Relaxed structures from a DFT study of COS adsorbed on α-cristobalite SiO2(101) with 2.4 OSiMe3 and 2.4 OH per nm²

They can include metastable forms and reference structures, such as a clean host or a free molecule. Learned potentials proposed many of the starting structures, and made any amorphous part.

A slab (C13H48O65SSi36), relaxed in r2SCAN+rVV10 with the first 40 atoms held:
163
Lattice="12.8567 0 0 -2.0524 12.6918 0 0 0 29" pbc="T T F"
H 7.08 2.814 5
H 3.353 5.987 5
H -0.375 9.16 5
H 8.755 12.333 5
H 1.73 0.184 5.474
H 10.859 3.357 5.474
H 7.132 6.53 5.474
H 3.405 9.703 5.474
O 5.86 1.102 6.332
O 2.133 4.275 6.332
O 11.262 7.448 6.332
O 7.535 10.621 6.332
Si 6.589 2.542 6.355
Si 2.862 5.715 6.355
Si -0.866 8.888 6.355
Si 8.264 12.061 6.355
Si 2.254 0.294 6.843
O 9.267 0.518 6.773
Si 11.383 3.467 6.843
O 5.539 3.691 6.773
Si 7.656 6.64 6.843
O 1.812 6.864 6.773
Si 3.929 9.813 6.843
O 10.941 10.037 6.773
O 0 2.816 6.898
O 9.129 5.989 6.898
O 5.402 9.162 6.898
O 1.675 12.335 6.898
Si 5.232 0.017 7.345
O 2.383 1.84 7.29
Si 1.505 3.19 7.345
O 11.512 5.013 7.29
Si 10.634 6.363 7.345
O 7.785 8.186 7.29
Si 6.907 9.536 7.345
O 4.058 11.358 7.29
O 7.806 2.577 7.414
O 4.078 5.75 7.414
O 0.351 8.923 7.414
O 9.48 12.096 7.414
Si 9.104 1.723 7.833
Si 5.377 4.892 7.846
Si 1.649 8.068 7.84
O 10.411 2.671 7.866
O 6.681 5.845 7.866
O 2.957 9.016 7.865
Si 10.778 11.234 7.854
O -0.775 12.191 7.866
O 5.271 0.634 8.838
O 1.534 3.803 8.848
O 10.673 7.003 8.829
O 6.93 10.152 8.846
O 8.88 1.122 9.307
O 5.184 4.295 9.332
O 1.432 7.482 9.324
O 10.592 10.635 9.343
O 9.617 5.067 10.217
O 2.127 11.402 10.246
Si 4.842 0.184 10.327
O 0.5 1.887 10.291
Si 10.255 6.551 10.32
O 5.881 8.223 10.264
Si 6.51 9.71 10.343
Si 1.136 3.37 10.354
O 11.103 0.578 10.637
Si 9.605 1.16 10.744
O 7.383 3.767 10.727
O 3.638 6.927 10.668
Si 5.871 4.321 10.795
Si 2.142 7.519 10.772
O -0.104 10.095 10.794
Si -1.614 10.665 10.826
O 3.735 1.207 10.903
O 9.147 7.562 10.916
O 0.03 4.377 10.97
O 5.403 10.717 10.957
O 6.124 0.236 11.302
Si 12.556 0.883 11.277
O 9.695 2.669 11.325
O 2.423 3.426 11.326
Si 8.883 4.064 11.256
O 11.545 6.596 11.285
Si 5.107 7.221 11.274
O 7.782 9.76 11.331
Si 1.398 10.414 11.308
O 5.92 5.83 11.388
O 2.22 9.022 11.37
O -1.548 12.181 11.395
O 8.74 0.236 11.73
O 5.012 3.376 11.774
O 1.286 6.59 11.764
O 10.351 9.75 11.812
Si 3.648 2.511 11.856
Si -0.077 5.727 11.858
Si 9.004 8.858 11.882
Si 5.324 12.067 11.851
O 12.454 1.477 12.785
O 8.924 4.668 12.759
O 5.048 7.823 12.78
O 1.442 11.039 12.805
H 12.085 2.357 12.91
H 8.44 5.479 12.938
H 4.652 8.69 12.911
H 1.014 11.888 12.959
O 3.41 2.022 13.368
O -0.299 5.367 13.408
O 8.724 8.366 13.378
O 5.146 11.721 13.409
H -0.062 8.493 13.521
H 7.716 2.156 13.582
H 11.099 8.106 13.834
H 6.028 1.788 13.943
H 3.848 5.037 14.055
H 9.923 0.378 14.244
C 7.045 1.732 14.335
H 6.812 6.072 14.286
C -0.755 8.067 14.254
H 6.371 9.879 14.297
H 0.96 3.657 14.411
H 5.257 4.112 14.576
H 2.201 6.844 14.562
Si -0.213 6.362 14.75
Si 5.486 12.672 14.743
C 4.215 4.339 14.812
S -1.373 11.922 14.752
Si 3.23 2.757 14.856
Si 8.049 8.13 14.874
H 8.371 5.629 15.027
C 7.549 6.345 15.049
H 0.903 2.041 15.117
H -0.734 8.717 15.129
C 6.53 9.176 15.113
C 7.319 12.663 15.095
H 7.108 2.378 15.215
C 1.416 3.004 15.155
H 5.639 8.55 15.189
H 7.715 11.67 15.309
C 1.534 6.531 15.368
H 10.515 5.511 15.673
C -0.365 11.222 15.712
H 4.195 4.857 15.773
H 1.936 5.621 15.808
H 3.437 11.879 15.854
H 9.586 0.608 15.958
C 11.548 5.563 16.022
H 7.045 6.227 16.013
H 9.651 9.626 16.015
H 6.619 9.75 16.036
H 3.49 0.615 16.076
H 1.243 3.437 16.143
H 1.557 7.314 16.132
C 4.487 11.957 16.138
C 3.891 1.625 16.172
H 4.977 1.556 16.158
H 11.883 4.54 16.211
H 10.166 7.946 16.187
C 9.298 8.603 16.17
O 0.391 10.709 16.425
H 4.832 10.955 16.394
H 11.563 6.102 16.971
H 4.548 12.575 17.037
H 3.593 2 17.155
H 8.825 8.56 17.155

A slab (C13H48O65SSi36), relaxed in r2SCAN+rVV10 with the first 40 atoms held:
163
Lattice="12.8567 0 0 -2.0524 12.6918 0 0 0 29" pbc="T T F"
H 7.08 2.814 5
H 3.353 5.987 5
H -0.375 9.16 5
H 8.755 12.333 5
H 1.73 0.184 5.474
H 10.859 3.357 5.474
H 7.132 6.53 5.474
H 3.405 9.703 5.474
O 5.86 1.102 6.332
O 2.133 4.275 6.332
O 11.262 7.448 6.332
O 7.535 10.621 6.332
Si 6.589 2.542 6.355
Si 2.862 5.715 6.355
Si -0.866 8.888 6.355
Si 8.264 12.061 6.355
Si 2.254 0.294 6.843
O 9.267 0.518 6.773
Si 11.383 3.467 6.843
O 5.539 3.691 6.773
Si 7.656 6.64 6.843
O 1.812 6.864 6.773
Si 3.929 9.813 6.843
O 10.941 10.037 6.773
O 0 2.816 6.898
O 9.129 5.989 6.898
O 5.402 9.162 6.898
O 1.675 12.335 6.898
Si 5.232 0.017 7.345
O 2.383 1.84 7.29
Si 1.505 3.19 7.345
O 11.512 5.013 7.29
Si 10.634 6.363 7.345
O 7.785 8.186 7.29
Si 6.907 9.536 7.345
O 4.058 11.358 7.29
O 7.806 2.577 7.414
O 4.078 5.75 7.414
O 0.351 8.923 7.414
O 9.48 12.096 7.414
Si 9.104 1.723 7.833
Si 5.377 4.891 7.846
Si 1.649 8.068 7.842
O 10.411 2.671 7.866
O 6.681 5.845 7.866
O 2.956 9.016 7.866
Si 10.777 11.235 7.853
O -0.773 12.188 7.866
O 5.272 0.636 8.835
O 1.547 3.805 8.845
O 10.682 7 8.83
O 6.914 10.143 8.853
O 8.883 1.128 9.308
O 5.181 4.288 9.329
O 1.435 7.484 9.329
O 10.576 10.644 9.343
O 9.575 5.08 10.197
Si 4.832 0.197 10.322
O 0.492 1.883 10.267
Si 1.125 3.367 10.341
Si 10.234 6.554 10.314
O 5.843 8.245 10.297
O 2.121 11.412 10.252
Si 6.488 9.725 10.358
O 11.098 0.582 10.65
Si 9.604 1.176 10.747
O 7.366 3.751 10.747
O 3.613 6.931 10.722
Si 5.859 4.324 10.796
Si 2.117 7.525 10.791
O -0.118 10.1 10.771
Si -1.626 10.675 10.823
O 3.721 1.227 10.878
O 0.012 4.383 10.927
O 9.132 7.583 10.887
O 5.397 10.75 10.971
O 6.105 0.261 11.306
Si 12.557 0.891 11.276
O 9.7 2.69 11.318
O 2.393 3.427 11.34
Si 8.868 4.073 11.252
O 11.504 6.576 11.306
Si 5.092 7.224 11.305
O 7.766 9.77 11.341
Si 1.375 10.426 11.302
O 5.926 5.84 11.365
O 2.187 9.03 11.388
O -1.551 12.188 11.401
O 8.725 0.269 11.734
O 4.982 3.4 11.781
Si -0.103 5.708 11.849
O 1.243 6.599 11.774
O 10.343 9.757 11.81
Si 3.63 2.516 11.85
Si 8.995 8.865 11.871
Si 5.309 12.102 11.86
O 8.921 4.695 12.749
O 12.472 1.52 12.768
O 5.069 7.781 12.824
O 1.382 11.068 12.796
H 12.111 2.405 12.871
H 8.406 5.489 12.926
H 1.023 11.954 12.911
H 4.47 8.491 13.075
O 3.399 1.993 13.353
O -0.311 5.281 13.385
O 8.736 8.349 13.364
O 5.13 11.812 13.431
H 7.684 2.272 13.48
H -0.087 8.341 13.592
H 11.052 8.004 13.811
H 6.054 1.864 14.012
H 3.636 5.008 14.063
H 6.647 6.175 14.122
H 6.252 9.768 14.133
H 9.981 0.943 14.285
C 7.106 1.844 14.302
C -0.83 7.94 14.29
H 7.926 11.882 14.39
H 0.844 3.448 14.474
O 3.114 9.242 14.508
H 5.103 4.179 14.582
Si 7.68 0.111 14.685
C 9.547 0.096 14.82
C 4.048 4.335 14.82
Si -0.366 6.207 14.775
Si 7.999 8.131 14.832
Si 3.176 2.689 14.853
C 7.337 6.393 14.941
H 2.059 6.674 14.89
H 0.908 1.785 15.049
H 8.109 5.623 14.981
C 6.621 9.351 15.068
H 7.237 2.507 15.162
C 1.349 2.777 15.169
H -0.84 8.601 15.158
C 2.369 9.695 15.269
H 10.287 5.289 15.415
C 1.305 6.3 15.587
H 5.775 8.877 15.571
H 6.962 10.178 15.693
H 3.994 4.85 15.781
H 9.872 0.159 15.862
C 11.276 5.328 15.875
H 6.754 6.305 15.863
H 3.619 0.544 15.992
H 11.611 4.297 16.019
H 1.65 5.345 15.977
C 3.929 1.581 16.14
H 5.017 1.613 16.136
H 9.695 9.422 16.078
H 3.731 12.134 16.116
H 1.143 3.117 16.187
H 10.041 7.695 16.212
C 9.243 8.433 16.184
C 4.815 12.164 16.231
S 1.382 10.283 16.318
H 1.25 7.003 16.424
H 5.153 11.161 16.489
H 11.185 5.79 16.86
H 7.088 0.129 17.077
H 3.589 1.886 17.133
H 8.727 8.407 17.149

A slab (C13H48O65SSi36), relaxed in r2SCAN+rVV10 with the first 40 atoms held:
163
Lattice="12.8567 0 0 -2.0524 12.6918 0 0 0 29" pbc="T T F"
H 7.08 2.814 5
H 3.353 5.987 5
H -0.375 9.16 5
H 8.755 12.333 5
H 1.73 0.184 5.474
H 10.859 3.357 5.474
H 7.132 6.53 5.474
H 3.405 9.703 5.474
O 5.86 1.102 6.332
O 2.133 4.275 6.332
O 11.262 7.448 6.332
O 7.535 10.621 6.332
Si 6.589 2.542 6.355
Si 2.862 5.715 6.355
Si -0.866 8.888 6.355
Si 8.264 12.061 6.355
Si 2.254 0.294 6.843
O 9.267 0.518 6.773
Si 11.383 3.467 6.843
O 5.539 3.691 6.773
Si 7.656 6.64 6.843
O 1.812 6.864 6.773
Si 3.929 9.813 6.843
O 10.941 10.037 6.773
O 0 2.816 6.898
O 9.129 5.989 6.898
O 5.402 9.162 6.898
O 1.675 12.335 6.898
Si 5.232 0.017 7.345
O 2.383 1.84 7.29
Si 1.505 3.19 7.345
O 11.512 5.013 7.29
Si 10.634 6.363 7.345
O 7.785 8.186 7.29
Si 6.907 9.536 7.345
O 4.058 11.358 7.29
O 7.806 2.577 7.414
O 4.078 5.75 7.414
O 0.351 8.923 7.414
O 9.48 12.096 7.414
Si 9.103 1.722 7.833
Si 5.377 4.891 7.848
Si 1.648 8.068 7.841
O 10.41 2.67 7.867
O 6.681 5.845 7.866
O 2.957 9.015 7.866
Si 10.777 11.235 7.854
O -0.774 12.189 7.866
O 5.283 0.631 8.836
O 1.534 3.804 8.847
O 10.674 7.003 8.828
O 6.935 10.15 8.848
O 8.867 1.12 9.304
O 5.185 4.296 9.336
O 1.427 7.489 9.327
O 10.582 10.641 9.345
O 9.577 5.087 10.21
Si 4.831 0.2 10.322
O 0.469 1.896 10.279
Si 1.111 3.377 10.348
Si 10.232 6.563 10.316
O 5.85 8.245 10.267
Si 6.498 9.724 10.345
O 2.106 11.422 10.255
O 11.082 0.567 10.632
Si 9.591 1.168 10.741
O 3.615 6.94 10.695
O 7.362 3.767 10.766
Si 5.853 4.335 10.808
Si 2.119 7.534 10.784
O -0.123 10.106 10.8
Si -1.632 10.68 10.83
O 3.726 1.243 10.86
O 0.007 4.397 10.945
O 9.13 7.591 10.892
O 5.395 10.749 10.938
O 6.096 0.25 11.321
Si 12.531 0.894 11.274
O 9.698 2.684 11.301
O 2.385 3.431 11.34
Si 8.873 4.072 11.259
O 11.509 6.601 11.298
Si 5.09 7.239 11.282
Si 1.376 10.434 11.316
O 5.908 5.85 11.383
O 2.193 9.039 11.381
O 7.755 9.765 11.354
O -1.565 12.197 11.4
O 8.714 0.27 11.74
Si 3.624 2.521 11.846
O 4.973 3.411 11.79
O 1.252 6.609 11.77
O 10.333 9.767 11.82
Si -0.104 5.733 11.854
Si 8.99 8.866 11.884
Si 5.308 12.085 11.852
O 12.408 1.52 12.765
O 8.95 4.667 12.764
O 5.046 7.838 12.79
O 1.404 11.064 12.811
H 12.046 2.407 12.858
H 4.647 8.703 12.927
H 1.126 11.977 12.938
H 8.454 5.466 12.965
O 3.391 1.974 13.338
O -0.323 5.346 13.397
O 8.731 8.345 13.376
O 5.137 11.718 13.407
H 7.634 2.174 13.636
H -0.038 8.434 13.601
H 11.108 8.113 13.906
H 5.961 1.739 13.991
H 6.724 6.067 14.129
H 3.833 4.922 14.244
H 6.383 9.868 14.25
H 9.894 0.492 14.255
C -0.749 8.027 14.328
C 6.981 1.709 14.38
H 0.939 3.626 14.388
H 2.162 6.724 14.681
Si 5.479 12.658 14.749
H 5.21 3.956 14.77
Si -0.267 6.288 14.776
Si 8.005 8.073 14.844
S -1.557 11.524 14.775
H 0.802 1.946 14.88
Si 3.15 2.612 14.862
C 7.41 6.31 14.945
C 4.16 4.174 14.972
H 8.2 5.56 14.993
C 9.367 -0.001 15.075
C 1.33 2.879 15.08
C 6.548 9.2 15.094
H 5.633 8.625 15.245
H -0.701 8.668 15.211
H 7.747 11.698 15.201
H 7.023 2.332 15.277
C 1.464 6.386 15.452
H 10.427 5.404 15.58
H 3.295 0.369 15.888
H 1.831 5.444 15.854
H 6.828 6.214 15.867
H 3.478 11.761 15.871
H 9.571 0.568 15.987
H 4.095 4.631 15.962
C 11.445 5.443 15.973
H 6.709 9.816 15.98
C 10.753 12.363 15.968
H 4.799 1.261 16.141
C 3.715 1.355 16.107
H 1.094 3.193 16.099
H 11.776 4.413 16.126
H 9.608 9.44 16.134
H 10.091 7.744 16.18
C 9.235 8.415 16.196
C 4.521 11.907 16.156
H 1.487 7.126 16.258
H 4.924 10.935 16.438
O 12.4 0.292 16.859
H 11.42 5.935 16.947
H 4.542 12.548 17.04
H 3.373 1.642 17.105
H 8.736 8.299 17.163

A slab (C13H48O65SSi36), relaxed in r2SCAN+rVV10 with the first 40 atoms held:
163
Lattice="12.8567 0 0 -2.0524 12.6918 0 0 0 29" pbc="T T F"
H 7.08 2.814 5
H 3.353 5.987 5
H -0.375 9.16 5
H 8.755 12.333 5
H 1.73 0.184 5.474
H 10.859 3.357 5.474
H 7.132 6.53 5.474
H 3.405 9.703 5.474
O 5.86 1.102 6.332
O 2.133 4.275 6.332
O 11.262 7.448 6.332
O 7.535 10.621 6.332
Si 6.589 2.542 6.355
Si 2.862 5.715 6.355
Si -0.866 8.888 6.355
Si 8.264 12.061 6.355
Si 2.254 0.294 6.843
O 9.267 0.518 6.773
Si 11.383 3.467 6.843
O 5.539 3.691 6.773
Si 7.656 6.64 6.843
O 1.812 6.864 6.773
Si 3.929 9.813 6.843
O 10.941 10.037 6.773
O 0 2.816 6.898
O 9.129 5.989 6.898
O 5.402 9.162 6.898
O 1.675 12.335 6.898
Si 5.232 0.017 7.345
O 2.383 1.84 7.29
Si 1.505 3.19 7.345
O 11.512 5.013 7.29
Si 10.634 6.363 7.345
O 7.785 8.186 7.29
Si 6.907 9.536 7.345
O 4.058 11.358 7.29
O 7.806 2.577 7.414
O 4.078 5.75 7.414
O 0.351 8.923 7.414
O 9.48 12.096 7.414
Si 9.105 1.722 7.839
Si 5.375 4.892 7.845
Si 1.649 8.07 7.835
O 10.41 2.672 7.866
O 6.682 5.843 7.866
O 2.958 9.015 7.865
Si 10.778 11.235 7.853
O -0.774 12.19 7.865
O 5.288 0.635 8.837
O 10.68 6.991 8.833
O 6.953 10.152 8.842
O 1.502 3.796 8.857
O 8.896 1.126 9.319
O 5.164 4.295 9.329
O 1.424 7.487 9.317
O 10.586 10.631 9.339
O 9.63 5.058 10.245
O 5.906 8.206 10.239
O 2.109 11.402 10.207
Si 4.837 0.176 10.316
O 0.476 1.894 10.329
Si 10.263 6.545 10.325
Si 6.522 9.697 10.33
Si 1.119 3.375 10.375
O 3.646 6.94 10.63
O 11.09 0.584 10.708
O 7.373 3.769 10.684
Si 9.587 1.159 10.775
Si 5.862 4.318 10.786
Si 2.151 7.529 10.753
O -0.106 10.078 10.778
Si -1.612 10.663 10.818
O 3.733 1.206 10.884
O 9.149 7.561 10.9
O 5.395 10.702 10.907
O 0.035 4.381 11.036
O 6.098 0.199 11.321
Si 12.559 0.875 11.323
O 2.431 3.43 11.316
Si 8.854 4.065 11.264
O 11.548 6.603 11.296
Si 5.11 7.222 11.251
O 7.776 9.752 11.34
Si 1.394 10.419 11.282
O 9.65 2.664 11.373
O 5.908 5.825 11.386
O 2.226 9.033 11.356
O -1.53 12.177 11.382
O 8.708 0.222 11.742
O 1.305 6.598 11.746
Si 3.649 2.506 11.842
O 5.017 3.366 11.774
O 10.35 9.753 11.806
Si 5.309 12.024 11.837
Si -0.066 5.755 11.888
Si 9.009 8.852 11.872
O 5.03 7.842 12.747
O 12.508 1.428 12.843
O 8.818 4.691 12.761
O 1.439 11.069 12.769
H 8.417 5.559 12.87
H 4.651 8.719 12.863
H 1.071 11.949 12.893
H 11.993 2.212 13.055
O 3.408 1.999 13.348
H 0.079 8.602 13.268
O 8.738 8.332 13.36
O 5.141 11.595 13.378
O -0.265 5.512 13.468
H 7.772 2.029 13.743
H 11.303 8.318 13.857
H 6.066 1.638 13.961
C -0.502 8.288 14.138
H 4.077 4.925 14.204
H 2.469 6.88 14.194
H 9.924 0.14 14.357
C 7.053 1.561 14.423
H 1.032 3.725 14.403
H 6.314 9.67 14.509
O 10.688 3.015 14.586
H 5.386 3.869 14.73
Si 0.051 6.604 14.699
Si 5.458 12.477 14.761
Si 3.244 2.669 14.865
C 4.355 4.165 14.938
H 7.354 5.882 14.881
Si 8.266 8.183 14.939
H -0.336 9.037 14.916
H 9.112 5.829 15.046
H 0.873 2.116 15.103
C 1.448 3.044 15.147
C 1.87 6.681 15.085
H 5.806 8.091 15.09
C 6.558 8.871 15.209
C 7.277 12.384 15.157
H 7.044 2.152 15.342
H 7.62 11.359 15.296
C 8.214 6.368 15.351
H 2.234 5.762 15.542
C 10.201 3.075 15.633
H 9.728 10.072 15.618
H 2.049 7.497 15.791
H 3.37 11.659 15.779
H 3.263 0.445 15.942
H 4.333 4.637 15.924
C 9.497 9.079 16.014
H 9.544 0.236 16.081
H 4.843 1.217 16.098
C 3.77 1.397 16.114
H 1.302 3.487 16.136
H 10.919 6.01 16.086
H 10.437 8.534 16.103
C 4.414 11.708 16.093
C -0.855 6.014 16.212
H 6.482 9.272 16.223
H 4.744 10.69 16.299
H 8.1 6.239 16.431
H -0.543 5.002 16.476
S 9.555 3.156 17.048
H 9.089 9.208 17.02
H 4.461 12.275 17.026
H 3.502 1.733 17.12
H -0.625 6.662 17.063

A slab (C13H48O65SSi36), relaxed in r2SCAN+rVV10 with the first 40 atoms held:
163
Lattice="12.8567 0 0 -2.0524 12.6918 0 0 0 29" pbc="T T F"
H 7.08 2.814 5
H 3.353 5.987 5
H -0.375 9.16 5
H 8.755 12.333 5
H 1.73 0.184 5.474
H 10.859 3.357 5.474
H 7.132 6.53 5.474
H 3.405 9.703 5.474
O 5.86 1.102 6.332
O 2.133 4.275 6.332
O 11.262 7.448 6.332
O 7.535 10.621 6.332
Si 6.589 2.542 6.355
Si 2.862 5.715 6.355
Si -0.866 8.888 6.355
Si 8.264 12.061 6.355
Si 2.254 0.294 6.843
O 9.267 0.518 6.773
Si 11.383 3.467 6.843
O 5.539 3.691 6.773
Si 7.656 6.64 6.843
O 1.812 6.864 6.773
Si 3.929 9.813 6.843
O 10.941 10.037 6.773
O 0 2.816 6.898
O 9.129 5.989 6.898
O 5.402 9.162 6.898
O 1.675 12.335 6.898
Si 5.232 0.017 7.345
O 2.383 1.84 7.29
Si 1.505 3.19 7.345
O 11.512 5.013 7.29
Si 10.634 6.363 7.345
O 7.785 8.186 7.29
Si 6.907 9.536 7.345
O 4.058 11.358 7.29
O 7.806 2.577 7.414
O 4.078 5.75 7.414
O 0.351 8.923 7.414
O 9.48 12.096 7.414
Si 9.103 1.72 7.843
Si 5.378 4.893 7.848
Si 1.648 8.066 7.842
Si 10.777 11.239 7.842
O 10.411 2.669 7.865
O 6.683 5.846 7.863
O 2.955 9.016 7.865
O -0.773 12.19 7.866
O 5.268 0.642 8.839
O 1.526 3.804 8.847
O 10.684 6.964 8.844
O 6.934 10.164 8.838
O 8.888 1.13 9.327
O 5.196 4.308 9.339
O 1.439 7.473 9.325
O 10.566 10.639 9.324
O 5.983 8.168 10.237
O 2.223 11.358 10.229
Si 4.901 0.152 10.333
O 0.55 1.851 10.286
O 9.728 4.993 10.302
Si 10.328 6.49 10.346
Si 6.574 9.668 10.331
Si 1.176 3.338 10.355
O 11.127 0.593 10.624
O 3.685 6.961 10.619
O -0.058 10.11 10.637
O 7.421 3.822 10.708
Si 9.614 1.131 10.769
Si 5.894 4.323 10.798
Si 2.175 7.501 10.762
Si -1.568 10.655 10.767
O 9.203 7.482 10.948
O 3.79 1.118 10.996
O 0.086 4.324 11.029
O 5.456 10.622 11.007
Si 1.412 10.394 11.249
O 6.214 0.194 11.268
Si 12.584 0.861 11.271
O 2.503 3.384 11.27
Si 8.897 4.046 11.327
O 11.638 6.58 11.282
Si 5.142 7.231 11.263
O 7.884 9.732 11.267
O 9.651 2.616 11.415
O 5.889 5.812 11.441
O 2.208 8.997 11.379
O -1.529 12.151 11.387
O 8.803 0.134 11.739
O 5.084 3.308 11.748
O 1.372 6.532 11.761
Si 9.097 8.828 11.828
O 10.46 9.687 11.753
Si 3.702 2.479 11.869
Si -0.005 5.697 11.886
Si 5.37 11.996 11.867
O 5.055 7.936 12.723
H 4.827 8.872 12.744
O 1.347 11.029 12.739
O 12.49 1.451 12.778
O 8.897 4.645 12.829
H 0.944 11.897 12.842
H 12.05 2.297 12.906
H 8.378 5.419 13.075
O 3.434 2.093 13.408
O -0.238 5.363 13.438
O 8.829 8.409 13.362
O 5.124 11.627 13.411
H 2.993 5.224 13.492
H 6.341 2.028 13.632
H 0.098 8.347 13.591
H 7.848 11.433 13.746
H 8.072 1.75 13.845
H 11.204 8.213 13.754
H 4.659 4.783 13.912
H 9.592 11.203 13.913
C 7.092 1.637 14.32
C 3.626 4.787 14.269
C -0.709 8.052 14.27
C 8.625 11.033 14.399
H 0.663 3.403 14.459
Si 3.11 3.062 14.737
Si 8.446 9.226 14.729
H 2.292 12.627 14.684
Si -0.443 6.292 14.811
Si 4.771 12.539 14.771
H 1.042 1.787 15.058
C 1.306 2.844 15.139
H 3.6 5.447 15.134
H 4.223 8.195 15.11
H -0.662 8.731 15.124
O 6.809 8.942 15.061
H 2.87 11.021 15.117
H 7.103 2.277 15.205
H 10.076 5.547 15.203
H 1.9 6.851 15.346
H 8.626 11.607 15.325
C 3.037 12.09 15.27
S 7.004 6.332 15.368
C 6.262 7.795 15.45
C 11.027 5.472 15.735
H 11.261 4.408 15.838
C 1.087 6.346 15.871
H 5.146 2.438 16.045
C 4.876 7.998 15.966
H 6.887 12.598 16.064
C 4.075 2.51 16.227
H 1.087 3.166 16.16
H 1.443 5.374 16.208
H 9.677 7.663 16.206
C 9.416 8.717 16.215
C 5.921 12.104 16.169
H 10.328 9.31 16.291
H 6.091 11.029 16.25
H 2.867 12.314 16.325
H 4.516 7.118 16.488
H 3.72 1.553 16.611
H 4.84 8.875 16.616
H 10.9 5.878 16.74
H 0.851 6.943 16.758
H 3.926 3.256 17.013
H 8.819 8.909 17.111
H 5.476 12.451 17.105

A slab (C13H48O65SSi36), relaxed in r2SCAN+rVV10 with the first 40 atoms held:
163
Lattice="12.8567 0 0 -2.0524 12.6918 0 0 0 29" pbc="T T F"
H 7.08 2.814 5
H 3.353 5.987 5
H -0.375 9.16 5
H 8.755 12.333 5
H 1.73 0.184 5.474
H 10.859 3.357 5.474
H 7.132 6.53 5.474
H 3.405 9.703 5.474
O 5.86 1.102 6.332
O 2.133 4.275 6.332
O 11.262 7.448 6.332
O 7.535 10.621 6.332
Si 6.589 2.542 6.355
Si 2.862 5.715 6.355
Si -0.866 8.888 6.355
Si 8.264 12.061 6.355
Si 2.254 0.294 6.843
O 9.267 0.518 6.773
Si 11.383 3.467 6.843
O 5.539 3.691 6.773
Si 7.656 6.64 6.843
O 1.812 6.864 6.773
Si 3.929 9.813 6.843
O 10.941 10.037 6.773
O 0 2.816 6.898
O 9.129 5.989 6.898
O 5.402 9.162 6.898
O 1.675 12.335 6.898
Si 5.232 0.017 7.345
O 2.383 1.84 7.29
Si 1.505 3.19 7.345
O 11.512 5.013 7.29
Si 10.634 6.363 7.345
O 7.785 8.186 7.29
Si 6.907 9.536 7.345
O 4.058 11.358 7.29
O 7.806 2.577 7.414
O 4.078 5.75 7.414
O 0.351 8.923 7.414
O 9.48 12.096 7.414
Si 9.103 1.724 7.831
Si 5.376 4.891 7.849
Si 1.648 8.067 7.838
O 10.411 2.67 7.866
O 6.681 5.845 7.866
O 2.955 9.017 7.867
Si 10.779 11.235 7.856
O -0.774 12.191 7.865
O 5.263 0.625 8.84
O 1.551 3.815 8.836
O 10.685 6.995 8.832
O 6.922 10.16 8.847
O 8.864 1.132 9.306
O 5.185 4.3 9.341
O 1.425 7.468 9.315
O 10.601 10.643 9.351
O 9.539 5.096 10.197
Si 4.827 0.239 10.344
O 0.492 1.892 10.256
Si 1.101 3.387 10.325
Si 10.215 6.562 10.313
O 5.8 8.28 10.256
Si 6.477 9.746 10.347
O 2.09 11.466 10.335
O 11.089 0.6 10.615
Si 9.595 1.189 10.738
O 3.603 6.906 10.71
O 7.342 3.761 10.791
Si 5.847 4.364 10.816
Si 2.11 7.514 10.773
O -0.118 10.12 10.849
Si -1.628 10.688 10.845
O 3.747 1.315 10.875
O -0.032 4.401 10.869
O 9.12 7.608 10.866
O 5.388 10.776 10.961
O 6.113 0.301 11.315
Si 12.539 0.909 11.258
O 9.688 2.703 11.309
O 2.352 3.477 11.339
Si 8.855 4.087 11.265
O 11.469 6.578 11.329
Si 5.077 7.254 11.277
O 2.207 9.026 11.341
O 5.935 5.888 11.359
O 7.739 9.768 11.351
Si 1.389 10.424 11.36
O -1.573 12.207 11.409
O 8.736 0.276 11.737
O 4.938 3.494 11.825
Si -0.125 5.703 11.828
O 1.217 6.603 11.753
O 10.321 9.777 11.82
Si 3.6 2.591 11.854
Si 8.98 8.872 11.87
Si 5.311 12.123 11.86
O 12.424 1.55 12.743
H 12.033 2.425 12.837
O 8.941 4.704 12.762
O 5.036 7.854 12.786
H 8.482 5.53 12.943
H 4.641 8.722 12.915
O 1.474 10.933 12.893
H 1.167 11.794 13.194
O 3.338 2.081 13.347
H 7.761 2.228 13.425
O -0.295 5.23 13.356
O 8.727 8.329 13.354
O 5.131 11.804 13.426
H 0.199 8.361 13.712
H 6.072 1.963 13.856
H 11.337 7.994 13.913
H 9.949 0.362 14.21
C 7.098 1.873 14.216
H 6.484 10.002 14.293
H 6.79 6.119 14.387
H 2.345 6.374 14.435
C -0.535 7.896 14.375
H 0.905 3.291 14.475
Si 7.54 0.132 14.71
Si -0.088 6.13 14.749
Si 2.93 1.995 14.926
Si 8.077 8.176 14.873
C 9.365 0.092 15.093
O 3.022 0.292 15.083
H 0.502 1.685 15.066
H 7.219 2.559 15.059
H 8.377 5.687 15.066
C 7.556 6.404 15.114
H 5.675 8.674 15.118
C 6.588 9.271 15.095
C 1.184 2.524 15.2
H 4.618 3.718 15.346
C 1.702 6.083 15.271
H -0.547 8.472 15.302
H -0.133 10.635 15.318
H 7.665 11.816 15.45
H 2.026 5.105 15.627
H 1.589 10.526 15.568
H 10.603 5.419 15.676
H 9.587 0.831 15.869
C 4.205 2.887 15.925
H 9.798 9.633 15.904
H 3.393 12.334 15.896
C 11.639 5.377 16.018
H 6.657 9.816 16.038
C 0.661 10.871 16.032
H 7.104 6.304 16.106
H 1.87 6.8 16.08
H 10.204 7.931 16.138
C 9.382 8.645 16.116
C 4.453 12.23 16.134
H 5.029 2.227 16.199
H 1.056 2.918 16.208
H 11.886 4.328 16.19
C 0.701 12.346 16.221
H 4.646 11.178 16.351
H 3.77 3.275 16.846
H 6.703 0.112 17.042
H 11.703 5.899 16.976
H 0.483 10.357 16.971
H 8.94 8.679 17.116
S 2.486 0.425 17.641
